Relaxed surfaces of HfTi5N4 (C2/m)

Miller indices refer to the conventional cell with roughly a = 13.1 Å, b = 3.1 Å, c = 6.2 Å, beta = 104.8°. A slab's termination, or an adsorbate's site, needn't be the most stable one. Unless it was free, the lattice is the bulk crystal's, which may come from another functional.

A (100) slab with HfN2Ti beyond the crystal's formula (Hf3N10Ti11), relaxed in r2SCAN:
24
Lattice="3.0561 0 0 0 6.1277 0 0 0 27.7181" pbc="T T F"
N 0 2.874 7.53
Hf 1.528 4.467 7.621
N 0 6.049 7.606
Ti 1.528 1.403 7.887
Ti 0 3.016 9.691
N 1.528 4.454 9.699
Ti 0 5.882 9.797
Ti 1.528 1.417 11.655
N 0 2.841 11.708
Ti 1.528 4.3 11.768
N 1.528 1.213 13.794
Hf 0 2.815 13.859
N 1.528 4.416 13.924
Ti 0 5.879 13.859
Ti 1.528 1.33 15.95
N 0 2.789 16.01
Ti 1.528 4.212 16.063
Ti 0 5.876 17.921
N 1.528 1.176 18.019
Ti 0 2.614 18.027
Ti 1.528 4.227 19.831
Hf 1.528 1.163 20.097
N 0 5.708 20.112
N 0 2.755 20.188

A (100) slab with Hf2N2Ti2 beyond the crystal's formula (Hf6N18Ti22), relaxed in r2SCAN:
46
Lattice="6.1122 0 0 3.0561 6.1277 0 0 0 27.7181" pbc="T T F"
N 3.056 3.261 7.486
N 3.056 0.052 7.614
N 6.112 0.083 7.59
Hf 1.562 1.631 7.615
Hf 4.551 1.631 7.615
Ti 4.498 4.785 7.86
Ti 7.727 4.785 7.86
N 1.537 1.677 9.716
N 4.575 1.677 9.716
Ti 3.056 3.132 9.683
Ti 6.112 3.11 9.695
Ti 6.112 0.243 9.797
Ti 3.056 0.259 9.797
N 3.056 3.289 11.707
N 6.112 3.283 11.702
Ti 4.579 4.718 11.664
Ti 7.646 4.718 11.664
Ti 1.534 1.833 11.767
Ti 4.578 1.833 11.767
N 4.584 4.914 13.796
N 7.64 4.914 13.796
Ti 3.056 0.248 13.856
Ti 6.112 0.25 13.862
N 1.528 1.712 13.922
N 4.584 1.712 13.922
Hf 3.056 3.313 13.859
Hf 6.112 3.313 13.859
N 3.056 3.337 16.011
N 6.112 3.343 16.016
Ti 4.578 4.793 15.951
Ti 7.646 4.793 15.951
Ti 1.533 1.908 16.054
Ti 4.579 1.908 16.054
Ti 6.112 0.239 17.921
Ti 3.056 0.255 17.921
Ti 3.056 3.493 18.035
Ti 6.112 3.516 18.023
N 4.575 4.949 18.002
N 7.65 4.949 18.002
Ti 1.614 1.841 19.858
Ti 4.498 1.841 19.858
N 3.056 0.415 20.128
N 6.112 0.446 20.104
Hf 4.551 4.995 20.103
Hf 7.674 4.995 20.103
N 3.056 3.365 20.232

A (100) slab with Hf2Ti2 beyond the crystal's formula (Hf6N16Ti22), relaxed in r2SCAN:
44
Lattice="3.0561 0 0 0 12.2553 0 0 0 27.7181" pbc="T T F"
N 0 2.879 7.464
Hf 1.528 4.48 7.631
Hf 1.528 10.662 7.602
N 0 6.103 7.661
Ti 1.528 1.529 7.757
Ti 1.528 7.409 7.998
Ti 0 12.057 9.64
Ti 0 2.939 9.66
N 1.528 4.398 9.712
Ti 0 9.226 9.658
N 1.528 10.643 9.739
Ti 0 5.856 9.877
Ti 1.528 7.599 11.621
N 0 2.745 11.694
Ti 1.528 4.22 11.742
N 0 9.045 11.691
Ti 1.528 1.342 11.754
Ti 1.528 10.494 11.767
Ti 0 5.888 13.685
N 1.528 1.207 13.848
N 1.528 7.349 13.753
Hf 0 2.815 13.859
N 1.528 4.423 13.87
Hf 0 8.942 13.859
N 1.528 10.536 13.965
Ti 0 11.997 14.033
Ti 1.528 1.41 15.976
N 0 2.884 16.024
Ti 1.528 4.288 15.964
Ti 1.528 7.391 15.951
N 0 8.84 16.027
Ti 1.528 10.286 16.097
Ti 0 12.029 17.841
N 1.528 1.232 18.006
N 1.528 7.242 17.98
Ti 0 2.69 18.058
Ti 0 5.828 18.078
Ti 0 8.659 18.06
Ti 1.528 10.476 19.72
Ti 1.528 4.1 19.961
Hf 1.528 1.149 20.087
Hf 1.528 7.223 20.116
N 0 11.782 20.057
N 0 2.751 20.254
